Relaxed crystal structures

SmInS3 (Pnma), relaxed in r2SCAN:
{"group": "Pnma", "cell": {"a": 7.917, "b": 3.957, "c": 13.495}, "sites": [["Sm", "4c", 0.4015, 0.25, 0.671], ["In", "4c", 0.1637, 0.25, 0.4427], ["S", "4c", 0.1482, 0.25, 0.0157], ["S", "4c", 0.3239, 0.25, 0.2838], ["S", "4c", 0.0234, 0.25, 0.6189]]}
